Relaxed structures from a DFT study of the reaction N-H* + N-AlEt2* → (N)2AlEt* + C2H6 (later ligand exchange; following N-H* + AlEt3 → N-AlEt2* + C2H6; the grafted Al is bonded to one N and one NH2 of the surface) on AlN(10-10), with one NH2 on each top Al and one H on each top N

They can include metastable forms and reference structures, such as a clean host or a free molecule. Learned potentials proposed many of the starting structures, and made any amorphous part.

A slab (Al49C4H45N60), relaxed in r2SCAN+rVV10 with the first 72 atoms held:
158
Lattice="10.556 0 0 -4.6852 8.7729 0 0 0 30" pbc="T T F"
H 1.182 0.505 6
H 3.919 1.971 6
H 6.657 3.428 6
H -1.161 4.895 6
H 1.577 6.352 6
H 4.315 7.818 6
H 2.739 0.37 6.476
H 5.476 1.83 6.475
H 8.215 3.294 6.476
H 0.396 4.754 6.476
H 3.135 6.218 6.476
H 5.872 7.679 6.476
N 1.778 0.233 6.77
N 4.515 1.695 6.77
N 7.253 3.156 6.771
N -0.566 4.62 6.77
N 2.173 6.081 6.771
N 4.91 7.544 6.77
H 8.093 1.277 7.665
H 0.274 2.738 7.665
H 3.012 4.201 7.665
H 5.75 5.662 7.665
H -2.068 7.125 7.665
H 0.67 8.586 7.665
Al 1.391 0.721 8.49
Al 4.128 2.183 8.49
Al 6.866 3.645 8.49
Al -0.952 5.107 8.49
Al 1.786 6.569 8.49
Al 4.524 8.031 8.49
N 8.298 0.921 8.607
N 0.48 2.384 8.607
N 3.218 3.846 8.607
N 5.956 5.308 8.607
N -1.863 6.77 8.607
N 0.875 8.232 8.607
N 3.023 0.95 9.423
N 5.761 2.412 9.423
N -2.057 3.875 9.423
N 0.681 5.337 9.423
N 3.418 6.799 9.423
N -4.4 8.261 9.423
Al 6.633 0.752 9.457
Al 9.371 2.214 9.457
Al 1.553 3.676 9.457
Al 4.29 5.138 9.457
Al 7.028 6.6 9.457
Al -0.79 8.062 9.457
Al 0.003 0.001 11.213
N 6.924 0.212 11.232
Al 2.741 1.463 11.213
N -0.894 1.674 11.232
Al 5.479 2.925 11.213
N 1.843 3.136 11.232
Al -2.339 4.387 11.213
N 4.581 4.598 11.232
Al 0.398 5.849 11.213
N -3.237 6.06 11.232
Al 3.136 7.311 11.213
N -0.499 7.522 11.232
Al 5.278 0.001 12.131
N 1.648 0.213 12.116
Al 8.016 1.463 12.131
N 4.386 1.676 12.116
Al 0.198 2.925 12.131
N 7.124 3.138 12.116
Al 2.936 4.387 12.131
N -0.694 4.6 12.116
Al 5.673 5.849 12.131
N 2.043 6.062 12.116
Al -2.145 7.311 12.131
N 4.781 7.524 12.116
Al 1.37 0.731 13.907
N 8.295 0.944 13.919
Al 4.105 2.192 13.904
N 0.478 2.405 13.919
Al 6.845 3.656 13.903
N 3.213 3.868 13.919
Al -0.971 5.121 13.905
N 5.952 5.331 13.919
Al 1.765 6.58 13.908
N -1.865 6.795 13.919
Al 4.502 8.043 13.907
N 0.872 8.253 13.92
Al 6.649 0.727 14.82
N 3.013 0.942 14.805
Al -1.167 2.194 14.816
N 5.753 2.401 14.796
Al 1.568 3.656 14.823
N -2.062 3.867 14.797
Al 4.305 5.118 14.819
N 0.674 5.33 14.808
Al -3.51 6.584 14.819
N 3.412 6.793 14.811
Al -0.771 8.042 14.829
N 6.144 8.255 14.812
Al -0.01 0.02 16.591
N 6.942 0.212 16.612
Al 2.727 1.483 16.582
N -0.892 1.678 16.612
Al 5.453 2.945 16.565
N 1.844 3.14 16.611
Al -2.354 4.417 16.566
N 4.582 4.605 16.605
Al 0.385 5.872 16.588
N -3.226 6.074 16.603
Al 3.12 7.321 16.591
N -0.485 7.53 16.616
N 1.654 0.191 17.436
N 4.393 1.654 17.414
N 7.123 3.125 17.4
N -0.694 4.575 17.428
N 2.048 6.036 17.444
Al 8.014 1.474 17.493
Al 0.216 2.915 17.545
Al 5.703 5.817 17.535
Al -2.118 7.3 17.548
N 4.788 7.5 17.453
Al 2.954 4.368 17.552
Al 0.625 8.76 17.578
H 6.879 3.52 18.324
H 1.453 0.537 18.383
H 4.197 1.992 18.365
H -0.909 4.937 18.367
H 1.85 6.411 18.383
H 4.63 7.742 18.435
N 6.139 5.251 19.211
N 8.277 1.204 19.349
N 0.548 2.389 19.267
N 3.304 3.835 19.261
N -1.756 6.782 19.264
N 1.006 8.374 19.297
H 7.085 5.467 19.512
H 9.267 1.061 19.563
H 1.516 2.502 19.558
H 4.264 3.879 19.582
H -0.799 6.925 19.572
H 8.064 2.094 19.802
H 0.184 8.527 19.881
H -0.017 2.713 20.043
H 2.731 4.159 20.03
H 5.53 5.397 20.004
H 3.785 6.481 20.04
H -2.357 7.046 20.034
Al 2.441 8.727 20.401
H 5.656 8.131 20.534
C 3.675 7.224 20.841
H 6.287 2.957 20.93
H 4.829 1.997 21.072
C 5.054 7.686 21.338
C 5.746 2.276 21.601
H 3.179 6.665 21.649
H 5.665 6.883 21.767
C 6.578 1.039 21.971
H 4.96 8.454 22.111
H 5.444 2.878 22.466
H 7.454 1.352 22.556
H 5.997 0.416 22.665

A slab (Al49C4H45N60), relaxed in r2SCAN+rVV10 with the first 72 atoms held:
158
Lattice="10.556 0 0 -4.6852 8.7729 0 0 0 30" pbc="T T F"
H 1.182 0.505 6
H 3.919 1.971 6
H 6.657 3.428 6
H -1.161 4.895 6
H 1.577 6.352 6
H 4.315 7.818 6
H 2.739 0.37 6.476
H 5.476 1.83 6.475
H 8.215 3.294 6.476
H 0.396 4.754 6.476
H 3.135 6.218 6.476
H 5.872 7.679 6.476
N 1.778 0.233 6.77
N 4.515 1.695 6.77
N 7.253 3.156 6.771
N -0.566 4.62 6.77
N 2.173 6.081 6.771
N 4.91 7.544 6.77
H 8.093 1.277 7.665
H 0.274 2.738 7.665
H 3.012 4.201 7.665
H 5.75 5.662 7.665
H -2.068 7.125 7.665
H 0.67 8.586 7.665
Al 1.391 0.721 8.49
Al 4.128 2.183 8.49
Al 6.866 3.645 8.49
Al -0.952 5.107 8.49
Al 1.786 6.569 8.49
Al 4.524 8.031 8.49
N 8.298 0.921 8.607
N 0.48 2.384 8.607
N 3.218 3.846 8.607
N 5.956 5.308 8.607
N -1.863 6.77 8.607
N 0.875 8.232 8.607
N 3.023 0.95 9.423
N 5.761 2.412 9.423
N -2.057 3.875 9.423
N 0.681 5.337 9.423
N 3.418 6.799 9.423
N -4.4 8.261 9.423
Al 6.633 0.752 9.457
Al 9.371 2.214 9.457
Al 1.553 3.676 9.457
Al 4.29 5.138 9.457
Al 7.028 6.6 9.457
Al -0.79 8.062 9.457
Al 0.003 0.001 11.213
N 6.924 0.212 11.232
Al 2.741 1.463 11.213
N -0.894 1.674 11.232
Al 5.479 2.925 11.213
N 1.843 3.136 11.232
Al -2.339 4.387 11.213
N 4.581 4.598 11.232
Al 0.398 5.849 11.213
N -3.237 6.06 11.232
Al 3.136 7.311 11.213
N -0.499 7.522 11.232
Al 5.278 0.001 12.131
N 1.648 0.213 12.116
Al 8.016 1.463 12.131
N 4.386 1.676 12.116
Al 0.198 2.925 12.131
N 7.124 3.138 12.116
Al 2.936 4.387 12.131
N -0.694 4.6 12.116
Al 5.673 5.849 12.131
N 2.043 6.062 12.116
Al -2.145 7.311 12.131
N 4.781 7.524 12.116
Al 1.367 0.732 13.905
N 8.294 0.942 13.92
Al 4.109 2.195 13.904
N 0.472 2.406 13.919
Al 6.85 3.658 13.904
N 3.212 3.868 13.919
Al -0.971 5.118 13.907
N 5.951 5.33 13.919
Al 1.766 6.582 13.907
N -1.868 6.79 13.919
Al 4.504 8.043 13.908
N 0.87 8.254 13.919
Al 6.651 0.728 14.82
N 3.016 0.941 14.797
Al 9.383 2.19 14.829
N 5.759 2.404 14.796
Al 1.563 3.656 14.819
N -2.061 3.869 14.805
Al 4.305 5.118 14.819
N 0.676 5.335 14.812
Al -3.514 6.579 14.824
N 3.411 6.792 14.811
Al -0.777 8.04 14.816
N -4.406 8.255 14.808
Al -0.011 0.023 16.587
N 6.916 0.199 16.612
Al 2.721 1.49 16.567
N 9.65 1.668 16.617
Al 5.473 2.956 16.566
N 1.829 3.136 16.603
Al -2.351 4.409 16.582
N 4.578 4.603 16.605
Al 0.387 5.869 16.59
N -3.239 6.064 16.612
Al 3.134 7.329 16.59
N -0.501 7.525 16.612
N 1.667 0.198 17.43
N 4.396 1.668 17.4
N 7.136 3.119 17.415
N -0.68 4.582 17.434
N 4.798 7.505 17.443
Al 5.271 0.009 17.492
Al 0.192 2.898 17.548
Al 2.947 4.345 17.535
N 2.058 6.042 17.453
Al -2.144 7.29 17.546
Al 8.011 1.429 17.579
Al 5.679 5.824 17.552
H 4.2 2.091 18.323
H 1.488 0.577 18.369
H 6.968 3.465 18.368
H -0.86 4.945 18.378
H 1.945 6.307 18.435
H 4.595 7.879 18.382
N 3.176 3.668 19.211
N 8.12 0.896 19.298
N 0.419 2.315 19.266
N 5.925 5.248 19.264
N -1.89 6.708 19.263
N 0.664 8.41 19.348
H 2.464 3.01 19.517
H -0.22 1.589 19.574
H 5.377 4.459 19.586
H -2.543 5.983 19.554
H 0.246 7.502 19.559
H 4.718 0.299 19.801
H 8.458 1.662 19.878
H 0.525 2.964 20.036
H 3.405 4.254 20.002
H 5.953 5.908 20.031
H -1.804 7.341 20.047
H 3.462 6.314 20.057
Al 2.338 8.68 20.403
H 1.046 5.675 20.52
H 5.061 2.317 20.86
C 2.897 6.818 20.852
H 6.669 2.966 21.108
C 1.74 5.928 21.332
C 5.887 2.364 21.582
H 3.625 6.92 21.669
H 2.063 4.974 21.765
C 6.408 0.97 21.963
H 1.143 6.432 22.099
H 5.513 2.942 22.435
H 5.624 0.427 22.512
H 7.222 1.081 22.692

A slab (Al49C4H45N60), relaxed in r2SCAN+rVV10 with the first 72 atoms held:
158
Lattice="10.556 0 0 -4.6852 8.7729 0 0 0 30" pbc="T T F"
H 1.182 0.505 6
H 3.919 1.971 6
H 6.657 3.428 6
H -1.161 4.895 6
H 1.577 6.352 6
H 4.315 7.818 6
H 2.739 0.37 6.476
H 5.476 1.83 6.475
H 8.215 3.294 6.476
H 0.396 4.754 6.476
H 3.135 6.218 6.476
H 5.872 7.679 6.476
N 1.778 0.233 6.77
N 4.515 1.695 6.77
N 7.253 3.156 6.771
N -0.566 4.62 6.77
N 2.173 6.081 6.771
N 4.91 7.544 6.77
H 8.093 1.277 7.665
H 0.274 2.738 7.665
H 3.012 4.201 7.665
H 5.75 5.662 7.665
H -2.068 7.125 7.665
H 0.67 8.586 7.665
Al 1.391 0.721 8.49
Al 4.128 2.183 8.49
Al 6.866 3.645 8.49
Al -0.952 5.107 8.49
Al 1.786 6.569 8.49
Al 4.524 8.031 8.49
N 8.298 0.921 8.607
N 0.48 2.384 8.607
N 3.218 3.846 8.607
N 5.956 5.308 8.607
N -1.863 6.77 8.607
N 0.875 8.232 8.607
N 3.023 0.95 9.423
N 5.761 2.412 9.423
N -2.057 3.875 9.423
N 0.681 5.337 9.423
N 3.418 6.799 9.423
N -4.4 8.261 9.423
Al 6.633 0.752 9.457
Al 9.371 2.214 9.457
Al 1.553 3.676 9.457
Al 4.29 5.138 9.457
Al 7.028 6.6 9.457
Al -0.79 8.062 9.457
Al 0.003 0.001 11.213
N 6.924 0.212 11.232
Al 2.741 1.463 11.213
N -0.894 1.674 11.232
Al 5.479 2.925 11.213
N 1.843 3.136 11.232
Al -2.339 4.387 11.213
N 4.581 4.598 11.232
Al 0.398 5.849 11.213
N -3.237 6.06 11.232
Al 3.136 7.311 11.213
N -0.499 7.522 11.232
Al 5.278 0.001 12.131
N 1.648 0.213 12.116
Al 8.016 1.463 12.131
N 4.386 1.676 12.116
Al 0.198 2.925 12.131
N 7.124 3.138 12.116
Al 2.936 4.387 12.131
N -0.694 4.6 12.116
Al 5.673 5.849 12.131
N 2.043 6.062 12.116
Al -2.145 7.311 12.131
N 4.781 7.524 12.116
Al 1.369 0.73 13.907
N 8.295 0.944 13.919
Al 4.104 2.191 13.904
N 0.478 2.405 13.919
Al 6.845 3.656 13.903
N 3.213 3.868 13.919
Al -0.97 5.121 13.905
N 5.952 5.331 13.919
Al 1.765 6.58 13.908
N -1.865 6.795 13.919
Al 4.502 8.043 13.907
N 0.872 8.253 13.92
Al 6.649 0.727 14.82
N 3.013 0.941 14.805
Al -1.166 2.194 14.815
N 5.753 2.401 14.794
Al 1.569 3.656 14.824
N -2.062 3.867 14.797
Al 4.305 5.119 14.819
N 0.674 5.33 14.809
Al -3.511 6.584 14.819
N 3.412 6.793 14.812
Al -0.771 8.042 14.83
N 6.144 8.255 14.813
Al -0.01 0.019 16.591
N 6.943 0.212 16.612
Al 2.727 1.482 16.582
N -0.891 1.679 16.611
Al 5.451 2.945 16.563
N 1.845 3.14 16.612
Al -2.354 4.418 16.566
N 4.58 4.605 16.605
Al 0.385 5.871 16.588
N -3.228 6.074 16.604
Al 3.12 7.321 16.592
N -0.485 7.53 16.617
N 1.654 0.191 17.435
N 4.393 1.654 17.412
N 7.121 3.127 17.396
N -0.695 4.575 17.429
N 2.048 6.036 17.446
Al 8.015 1.477 17.489
Al 0.216 2.915 17.545
Al 5.702 5.814 17.537
Al -2.117 7.3 17.549
N 4.788 7.498 17.456
Al 2.954 4.367 17.554
Al 0.626 8.761 17.579
H 6.877 3.515 18.322
H 1.454 0.538 18.382
H 4.195 1.994 18.362
H -0.909 4.936 18.368
H 1.848 6.413 18.384
H 4.628 7.744 18.437
N 6.125 5.238 19.218
N 8.285 1.226 19.345
N 0.555 2.391 19.266
N 3.313 3.832 19.261
N -1.761 6.78 19.265
N 1.009 8.375 19.298
H 7.071 5.455 19.519
H 9.273 1.066 19.555
H 1.524 2.496 19.557
H 4.275 3.9 19.576
H -0.806 6.922 19.578
H 8.09 2.122 19.793
H 0.186 8.529 19.879
H -0.009 2.702 20.047
H 2.734 4.14 20.032
H 5.515 5.425 20.002
H -2.366 7.044 20.033
H 3.726 6.506 20.107
Al 7.116 0.004 20.404
H 5.67 8.109 20.396
C 3.682 7.292 20.874
C 5.102 7.738 21.259
H 6.07 2.059 21.473
H 3.228 6.785 21.739
H 5.711 6.941 21.702
C 6.54 1.162 21.91
H 5.083 8.556 21.985
H 8.473 2.084 22.392
H 5.726 0.68 22.47
C 7.63 1.598 22.898
H 8.046 0.74 23.433
H 7.274 2.304 23.655

A slab (Al49C4H45N60), relaxed in r2SCAN+rVV10 with the first 72 atoms held:
158
Lattice="10.556 0 0 -4.6852 8.7729 0 0 0 30" pbc="T T F"
H 1.182 0.505 6
H 3.92 1.971 6
H 6.657 3.428 6
H -1.161 4.895 6
H 1.577 6.352 6
H 4.315 7.818 6
H 2.739 0.37 6.476
H 5.476 1.83 6.475
H 8.215 3.294 6.476
H 0.396 4.754 6.476
H 3.135 6.218 6.476
H 5.872 7.679 6.476
N 1.778 0.233 6.77
N 4.515 1.695 6.77
N 7.253 3.156 6.77
N -0.566 4.62 6.77
N 2.173 6.081 6.771
N 4.91 7.544 6.77
H 8.093 1.277 7.665
H 0.274 2.738 7.665
H 3.012 4.201 7.665
H 5.75 5.662 7.665
H -2.068 7.125 7.665
H 0.67 8.586 7.665
Al 1.391 0.721 8.49
Al 4.128 2.183 8.49
Al 6.866 3.645 8.49
Al -0.952 5.107 8.49
Al 1.786 6.569 8.49
Al 4.524 8.031 8.49
N 8.298 0.921 8.608
N 0.48 2.384 8.607
N 3.218 3.846 8.607
N 5.956 5.308 8.607
N -1.863 6.77 8.607
N 0.875 8.232 8.607
N 3.023 0.95 9.423
N 5.761 2.412 9.423
N -2.057 3.875 9.423
N 0.681 5.337 9.423
N 3.418 6.799 9.423
N -4.4 8.261 9.423
Al 6.633 0.752 9.457
Al 9.371 2.214 9.457
Al 1.553 3.676 9.457
Al 4.29 5.138 9.457
Al 7.028 6.6 9.457
Al -0.79 8.062 9.457
Al 0.003 0.001 11.213
N 6.924 0.212 11.232
Al 2.741 1.463 11.213
N -0.894 1.674 11.232
Al 5.479 2.925 11.213
N 1.844 3.136 11.232
Al -2.339 4.387 11.213
N 4.581 4.598 11.232
Al 0.398 5.849 11.213
N -3.237 6.06 11.232
Al 3.136 7.311 11.213
N -0.499 7.522 11.232
Al 5.278 0.001 12.131
N 1.648 0.214 12.116
Al 8.016 1.463 12.131
N 4.386 1.676 12.116
Al 0.198 2.925 12.131
N 7.124 3.138 12.116
Al 2.936 4.387 12.131
N -0.694 4.6 12.116
Al 5.673 5.849 12.131
N 2.043 6.062 12.116
Al -2.145 7.311 12.131
N 4.781 7.524 12.116
Al 1.37 0.731 13.904
N 8.293 0.942 13.916
Al 4.108 2.193 13.901
N 0.478 2.408 13.92
Al 6.845 3.658 13.904
N 3.214 3.869 13.92
Al -0.964 5.123 13.91
N 5.949 5.331 13.921
Al 1.765 6.578 13.914
N -1.865 6.792 13.917
Al 4.495 8.038 13.909
N 0.873 8.252 13.92
Al 6.654 0.725 14.82
N 3.02 0.94 14.796
Al -1.173 2.195 14.811
N 5.755 2.401 14.797
Al 1.568 3.662 14.823
N -2.06 3.871 14.796
Al 4.3 5.123 14.822
N 0.677 5.335 14.83
Al -3.511 6.583 14.816
N 3.404 6.794 14.828
Al -0.771 8.034 14.82
N 6.143 8.251 14.795
Al 10.535 0.025 16.564
N 6.934 0.207 16.615
Al 2.726 1.493 16.565
N 9.646 1.675 16.597
Al 5.454 2.952 16.564
N 1.845 3.152 16.612
Al -2.349 4.419 16.565
N 4.577 4.61 16.609
Al 0.433 5.863 16.635
N -3.22 6.074 16.605
Al 3.097 7.294 16.63
N -0.486 7.509 16.611
N 1.649 0.202 17.38
N 4.399 1.645 17.412
N 7.12 3.142 17.391
N -0.688 4.566 17.438
N 4.793 7.504 17.431
Al 8.008 1.48 17.525
Al 0.213 2.878 17.531
Al 2.942 4.392 17.55
Al 5.703 5.825 17.529
Al -2.134 7.33 17.528
Al 0.602 8.758 17.493
N 2.042 6.062 17.594
H 1.424 0.605 18.306
H 4.162 2.018 18.344
H 6.896 3.512 18.327
H -0.844 4.836 18.41
H 4.658 7.775 18.407
N 0.571 2.244 19.198
N 3.375 3.781 19.222
N 6.099 5.286 19.235
N 8.063 1.252 19.331
N -1.898 7.156 19.325
N 0.927 8.254 19.275
H 4.333 3.926 19.52
H 6.992 5.659 19.547
Al 1.843 6.533 19.483
H 6.224 0.199 19.68
H 1.418 2.516 19.675
H 0.034 8.233 19.768
H 8.555 0.544 19.854
H -0.164 2.087 19.872
H 7.975 2.068 19.922
H -1.398 6.457 19.853
H -2.559 7.601 19.948
H 2.792 3.915 20.036
H 5.443 5.472 19.982
H -0.148 4.854 20.189
H 4.318 7.399 20.253
C 0.618 5.463 20.685
C 3.412 6.94 20.668
H 3.763 5.967 21.039
H 0.06 6.271 21.184
H 1.575 3.632 21.447
H 7.362 0.01 21.612
C 1.213 4.597 21.808
C 2.954 7.762 21.887
H 2.053 5.085 22.308
H 2.073 7.321 22.361
H 0.474 4.364 22.581
H 3.725 7.838 22.66

A slab (Al49C2H39N60), relaxed in r2SCAN+rVV10 with the first 72 atoms held:
150
Lattice="10.556 0 0 -4.6852 8.7729 0 0 0 30" pbc="T T F"
H 1.182 0.505 6
H 3.92 1.971 6
H 6.657 3.428 6
H -1.161 4.895 6
H 1.577 6.352 6
H 4.315 7.818 6
H 2.739 0.37 6.476
H 5.476 1.83 6.475
H 8.215 3.294 6.476
H 0.396 4.754 6.476
H 3.135 6.218 6.476
H 5.872 7.679 6.476
N 1.778 0.233 6.77
N 4.515 1.695 6.77
N 7.253 3.156 6.77
N -0.566 4.62 6.77
N 2.173 6.081 6.771
N 4.91 7.544 6.77
H 8.093 1.277 7.665
H 0.274 2.738 7.665
H 3.012 4.201 7.665
H 5.75 5.662 7.665
H -2.068 7.125 7.665
H 0.67 8.586 7.665
Al 1.391 0.721 8.49
Al 4.128 2.183 8.49
Al 6.866 3.645 8.49
Al -0.952 5.107 8.49
Al 1.786 6.569 8.49
Al 4.524 8.031 8.49
N 8.298 0.921 8.608
N 0.48 2.384 8.607
N 3.218 3.846 8.607
N 5.956 5.308 8.607
N -1.863 6.77 8.607
N 0.875 8.232 8.607
N 3.023 0.95 9.423
N 5.761 2.412 9.423
N -2.057 3.875 9.423
N 0.681 5.337 9.423
N 3.418 6.799 9.423
N -4.4 8.261 9.423
Al 6.633 0.752 9.457
Al 9.371 2.214 9.457
Al 1.553 3.676 9.457
Al 4.29 5.138 9.457
Al 7.028 6.6 9.457
Al -0.79 8.062 9.457
Al 0.003 0.001 11.213
N 6.924 0.212 11.232
Al 2.741 1.463 11.213
N -0.894 1.674 11.232
Al 5.479 2.925 11.213
N 1.844 3.136 11.232
Al -2.339 4.387 11.213
N 4.581 4.598 11.232
Al 0.398 5.849 11.213
N -3.237 6.06 11.232
Al 3.136 7.311 11.213
N -0.499 7.522 11.232
Al 5.278 0.001 12.131
N 1.648 0.214 12.116
Al 8.016 1.463 12.131
N 4.386 1.676 12.116
Al 0.198 2.925 12.131
N 7.124 3.138 12.116
Al 2.936 4.387 12.131
N -0.694 4.6 12.116
Al 5.673 5.849 12.131
N 2.043 6.062 12.116
Al -2.145 7.311 12.131
N 4.781 7.524 12.116
Al 1.364 0.727 13.907
N 8.302 0.939 13.914
Al 4.105 2.198 13.904
N 0.482 2.403 13.918
Al 6.836 3.659 13.899
N 3.222 3.874 13.924
Al -0.971 5.113 13.898
N 5.947 5.338 13.934
Al 1.77 6.585 13.906
N -1.864 6.789 13.915
Al 4.497 8.031 13.928
N 0.879 8.262 13.909
Al 6.661 0.734 14.81
N 3.008 0.946 14.802
Al -1.16 2.184 14.814
N 5.749 2.41 14.806
Al 1.579 3.65 14.823
N 8.486 3.855 14.779
Al 4.295 5.133 14.843
N 0.684 5.32 14.775
Al -3.499 6.582 14.836
Al -0.772 8.051 14.791
N 6.151 8.245 14.823
N 3.389 6.796 14.858
Al 8.196 4.401 16.542
Al 0.395 5.85 16.537
N -0.447 7.546 16.549
N 6.954 0.229 16.598
Al 2.717 1.476 16.584
N -0.865 1.651 16.601
Al 5.436 2.979 16.57
N 1.861 3.147 16.62
N 4.561 4.645 16.648
N -3.196 6.077 16.635
Al -4.679 8.762 16.61
Al 3.053 7.287 16.678
N -0.692 4.525 17.335
Al 5.303 0.048 17.44
N 4.385 1.671 17.406
N 7.114 3.122 17.4
N 1.693 0.141 17.479
Al 8.051 1.474 17.508
Al 0.221 2.9 17.524
N 4.764 7.496 17.475
Al 2.897 4.433 17.607
Al 5.719 5.85 17.559
N 1.898 6.08 17.635
Al -2.005 7.261 17.592
H 4.159 2.047 18.339
H 6.941 3.491 18.344
H -0.896 4.954 18.256
H 1.476 0.537 18.403
H 4.613 7.807 18.439
N -1.088 6.684 19.091
N 0.61 2.419 19.247
N 3.435 3.788 19.247
N 1.1 8.466 19.236
N 8.341 1.091 19.287
N 6.183 5.398 19.276
Al 0.81 6.581 19.278
H 6.747 0.016 19.429
H 4.408 3.973 19.476
H 7.149 5.538 19.549
H 9.311 1 19.569
H 1.563 2.567 19.561
H 5.164 0.112 19.921
H 7.902 1.678 19.987
H -0.004 2.653 20.015
H -1.521 6.596 20.006
H 2.903 4.026 20.072
H 5.61 5.621 20.079
H 3.539 6.125 20.727
C 1.391 5.855 21.018
H 1.357 4.761 21.077
C 2.765 6.381 21.458
H 2.766 7.472 21.537
H 0.636 6.186 21.746
H 3.09 5.988 22.427

A slab (Al49C2H39N60), relaxed in r2SCAN+rVV10 with the first 72 atoms held:
150
Lattice="10.556 0 0 -4.6852 8.7729 0 0 0 30" pbc="T T F"
H 1.182 0.505 6
H 3.92 1.971 6
H 6.657 3.428 6
H -1.161 4.895 6
H 1.577 6.352 6
H 4.315 7.818 6
H 2.739 0.37 6.476
H 5.476 1.83 6.475
H 8.215 3.294 6.476
H 0.396 4.754 6.476
H 3.135 6.218 6.476
H 5.872 7.679 6.476
N 1.778 0.233 6.77
N 4.515 1.695 6.77
N 7.253 3.156 6.77
N -0.566 4.62 6.77
N 2.173 6.081 6.771
N 4.91 7.544 6.77
H 8.093 1.277 7.665
H 0.274 2.738 7.665
H 3.012 4.201 7.665
H 5.75 5.662 7.665
H -2.068 7.125 7.665
H 0.67 8.586 7.665
Al 1.391 0.721 8.49
Al 4.128 2.183 8.49
Al 6.866 3.645 8.49
Al -0.952 5.107 8.49
Al 1.786 6.569 8.49
Al 4.524 8.031 8.49
N 8.298 0.921 8.608
N 0.48 2.384 8.607
N 3.218 3.846 8.607
N 5.956 5.308 8.607
N -1.863 6.77 8.607
N 0.875 8.232 8.607
N 3.023 0.95 9.423
N 5.761 2.412 9.423
N -2.057 3.875 9.423
N 0.681 5.337 9.423
N 3.418 6.799 9.423
N -4.4 8.261 9.423
Al 6.633 0.752 9.457
Al 9.371 2.214 9.457
Al 1.553 3.676 9.457
Al 4.29 5.138 9.457
Al 7.028 6.6 9.457
Al -0.79 8.062 9.457
Al 0.003 0.001 11.213
N 6.924 0.212 11.232
Al 2.741 1.463 11.213
N -0.894 1.674 11.232
Al 5.479 2.925 11.213
N 1.844 3.136 11.232
Al -2.339 4.387 11.213
N 4.581 4.598 11.232
Al 0.398 5.849 11.213
N -3.237 6.06 11.232
Al 3.136 7.311 11.213
N -0.499 7.522 11.232
Al 5.278 0.001 12.131
N 1.648 0.214 12.116
Al 8.016 1.463 12.131
N 4.386 1.676 12.116
Al 0.198 2.925 12.131
N 7.124 3.138 12.116
Al 2.936 4.387 12.131
N -0.694 4.6 12.116
Al 5.673 5.849 12.131
N 2.043 6.062 12.116
Al -2.145 7.311 12.131
N 4.781 7.524 12.116
Al 1.364 0.727 13.908
N 8.302 0.94 13.914
Al 4.105 2.198 13.905
N 0.482 2.404 13.918
Al 6.836 3.659 13.9
N 3.222 3.874 13.923
Al -0.972 5.113 13.898
N 5.947 5.338 13.934
Al 1.769 6.585 13.906
N -1.864 6.789 13.915
Al 4.497 8.031 13.928
N 0.88 8.262 13.908
Al 6.661 0.734 14.811
N 3.008 0.947 14.802
Al -1.16 2.185 14.814
N 5.749 2.41 14.807
Al 1.579 3.65 14.823
N 8.486 3.855 14.779
Al 4.295 5.133 14.843
N 0.683 5.32 14.773
Al -3.499 6.582 14.837
Al -0.772 8.052 14.79
N 6.151 8.245 14.822
N 3.389 6.796 14.856
Al 8.196 4.401 16.543
Al 0.394 5.851 16.535
N -0.446 7.547 16.547
N 6.953 0.23 16.599
Al 2.717 1.476 16.585
N -0.866 1.652 16.6
Al 5.436 2.979 16.572
N 1.861 3.148 16.62
N 4.561 4.644 16.647
N -3.197 6.077 16.636
Al -4.679 8.763 16.609
Al 3.052 7.287 16.676
N -0.692 4.526 17.336
Al 5.303 0.046 17.444
N 4.386 1.671 17.411
N 7.114 3.122 17.403
N 1.693 0.142 17.478
Al 8.051 1.473 17.509
Al 0.221 2.9 17.523
N 4.763 7.497 17.471
Al 2.897 4.434 17.608
Al 5.717 5.851 17.558
N 1.898 6.08 17.629
Al -2.003 7.263 17.592
H 4.158 2.045 18.345
H 6.942 3.492 18.346
H -0.896 4.957 18.256
H 1.475 0.539 18.402
H 4.612 7.809 18.434
N -1.084 6.69 19.088
N 0.61 2.412 19.244
N 1.104 8.458 19.241
N 8.345 1.085 19.285
N 3.427 3.804 19.253
N 6.169 5.403 19.278
Al 0.817 6.573 19.274
H 6.75 0.01 19.435
H 4.404 3.97 19.48
H 9.318 1.002 19.562
H 1.56 2.573 19.559
H 7.128 5.555 19.568
H 5.165 0.099 19.927
H 7.907 1.669 19.988
H -0.008 2.641 20.01
H -1.518 6.607 20.003
H 2.899 4.05 20.08
H 5.577 5.619 20.069
H 1.138 4.705 21.041
C 1.353 5.779 20.998
H 2.439 5.873 21.127
H -0.439 6.378 22.112
C 0.649 6.475 22.174
H 0.87 7.547 22.197
H 0.948 6.072 23.146
